Relaxed structures from a DFT study of gaseous SiF(OH)2; name: fluorodihydroxosilicon

They can include metastable forms and fragments. An ion may have rearranged or come apart. Learned potentials proposed many of the starting structures.

The neutral form of SiF(OH)2 (1 F, 2 H, 2 O and 1 Si atoms, doublet), relaxed in ωB97X-D3(BJ):
6
pbc="F F F"
Si -0.415 -0.389 -0.117
F -0.058 -1.83 0.478
O 0.884 0.28 -0.871
H 1.16 -0.095 -1.711
O -0.778 0.542 1.177
H -0.793 1.493 1.044

The cation of SiF(OH)2 (1 F, 2 H, 2 O and 1 Si atoms, charge +1, singlet), relaxed in ωB97X-D3(BJ):
6
pbc="F F F"
Si -0.105 -0.328 0.098
F -0.317 -1.845 0.217
O 0.827 0.282 -0.992
H 1.347 -0.163 -1.675
O -0.875 0.546 1.129
H -0.876 1.508 1.222

The anion of SiF(OH)2 (1 F, 2 H, 2 O and 1 Si atoms, charge -1, singlet), relaxed in ωB97X-D3(BJ):
6
pbc="F F F"
Si 0.644 -0.296 0.694
F -0.287 -1.608 0.103
O 0.924 0.363 -0.897
H 0.508 -0.216 -1.544
O -0.635 0.738 1.203
H -1.155 1.018 0.441
